Relaxed structures: K2SeCl2Br4

In K2SeCl2Br4, every K atom was replaced by Na or Cs. Each began in the structure of K2SeCl2Br4, and the atoms and the lattice relaxed within its symmetry.

K2SeCl2Br4 (I4/m), unstable to distortion according to a learned potential, relaxed in PBEsol (GPAW):
{"group": "I4/m", "cell": {"a": 7.11, "c": 10.408}, "sites": [["Br", "8h", 0.2092, 0.7145, 0.5], ["Cl", "4e", 0, 0, 0.2315], ["K", "4d", 0, 0.5, 0.25], ["Se", "2a", 0, 0, 0]]}

K2SeCl2Br4 (I4/m), unstable to distortion according to a learned potential, relaxed in r2SCAN (VASP):
{"group": "I4/m", "cell": {"a": 7.261, "c": 10.405}, "sites": [["Br", "8h", 0.2155, 0.2828, 0], ["Cl", "4e", 0, 0, 0.2323], ["K", "4d", 0, 0.5, 0.25], ["Se", "2a", 0, 0, 0]]}

K2SeCl2Br4 (I4/m), unstable to distortion according to a learned potential, relaxed in r2SCAN+D4 (VASP):
{"group": "I4/m", "cell": {"a": 7.212, "c": 10.315}, "sites": [["Br", "8h", 0.2162, 0.7171, 0.5], ["Cl", "4e", 0, 0, 0.2341], ["K", "4d", 0, 0.5, 0.25], ["Se", "2a", 0, 0, 0]]}

K2SeCl2Br4 (I4/m), unstable to distortion according to a learned potential, relaxed in TM (VASP):
{"group": "I4/m", "cell": {"a": 7.199, "c": 10.056}, "sites": [["Br", "8h", 0.2271, 0.7289, 0.5], ["Cl", "4e", 0, 0, 0.2393], ["K", "4d", 0, 0.5, 0.25], ["Se", "2a", 0, 0, 0]]}

K2SeCl2Br4 (I4/m), unstable to distortion according to a learned potential, relaxed in r2SCAN0 (VASP):
{"group": "I4/m", "cell": {"a": 7.264, "c": 10.264}, "sites": [["Br", "8h", 0.2187, 0.2746, 0], ["Cl", "4e", 0, 0, 0.2326], ["K", "4d", 0, 0.5, 0.25], ["Se", "2a", 0, 0, 0]]}

Na2SeCl2Br4 (I4/m), unstable to distortion according to a learned potential, relaxed in PBEsol (GPAW) (doubtful: two programs disagree under PBEsol):
{"group": "I4/m", "cell": {"a": 7.019, "c": 9.875}, "sites": [["Br", "8h", 0.1849, 0.6881, 0.5], ["Cl", "4e", 0, 0, 0.242], ["Na", "4d", 0, 0.5, 0.25], ["Se", "2a", 0, 0, 0]]}

Na2SeCl2Br4 (I4/m), unstable to distortion according to a learned potential, relaxed in r2SCAN (VASP) (doubtful: two programs disagree under PBEsol):
{"group": "I4/m", "cell": {"a": 7.213, "c": 9.746}, "sites": [["Br", "8h", 0.1808, 0.31, 0], ["Cl", "4e", 0, 0, 0.2455], ["Na", "4d", 0, 0.5, 0.25], ["Se", "2a", 0, 0, 0]]}

Na2SeCl2Br4 (I4/m), unstable to distortion according to a learned potential, relaxed in r2SCAN+D4 (VASP):
{"group": "I4/m", "cell": {"a": 7.128, "c": 9.737}, "sites": [["Br", "8h", 0.1839, 0.3123, 0], ["Cl", "4e", 0, 0, 0.2454], ["Na", "4d", 0, 0.5, 0.25], ["Se", "2a", 0, 0, 0]]}

Na2SeCl2Br4 (I4/m), unstable to distortion according to a learned potential, relaxed in TM (VASP):
{"group": "I4/m", "cell": {"a": 7.034, "c": 9.819}, "sites": [["Br", "8h", 0.1862, 0.6878, 0.5], ["Cl", "4e", 0, 0, 0.2436], ["Na", "4d", 0, 0.5, 0.25], ["Se", "2a", 0, 0, 0]]}

Na2SeCl2Br4 (I4/m), unstable to distortion according to a learned potential, relaxed in r2SCAN0 (VASP):
{"group": "I4/m", "cell": {"a": 7.179, "c": 9.689}, "sites": [["Br", "8h", 0.1801, 0.307, 0], ["Cl", "4e", 0, 0, 0.2444], ["Na", "4d", 0, 0.5, 0.25], ["Se", "2a", 0, 0, 0]]}

Cs2SeCl2Br4 (I4/mmm), relaxed in PBEsol (GPAW):
{"group": "I4/mmm", "cell": {"a": 7.403, "c": 10.695}, "sites": [["Br", "8h", 0.2461, 0.2461, 0], ["Cl", "4e", 0, 0, 0.2258], ["Cs", "4d", 0, 0.5, 0.25], ["Se", "2a", 0, 0, 0]]}

Cs2SeCl2Br4 (I4/mmm), relaxed in r2SCAN (VASP):
{"group": "I4/mmm", "cell": {"a": 7.539, "c": 10.852}, "sites": [["Br", "8h", 0.2431, 0.2431, 0], ["Cl", "4e", 0, 0, 0.2236], ["Cs", "4d", 0, 0.5, 0.25], ["Se", "2a", 0, 0, 0]]}

Cs2SeCl2Br4 (I4/mmm), relaxed in r2SCAN+D4 (VASP):
{"group": "I4/mmm", "cell": {"a": 7.481, "c": 10.753}, "sites": [["Br", "8h", 0.2447, 0.2447, 0], ["Cl", "4e", 0, 0, 0.2256], ["Cs", "4d", 0, 0.5, 0.25], ["Se", "2a", 0, 0, 0]]}

Cs2SeCl2Br4 (I4/mmm), relaxed in r2SCAN0 (VASP):
{"group": "I4/mmm", "cell": {"a": 7.507, "c": 10.806}, "sites": [["Br", "8h", 0.2411, 0.2411, 0], ["Cl", "4e", 0, 0, 0.222], ["Cs", "4d", 0, 0.5, 0.25], ["Se", "2a", 0, 0, 0]]}
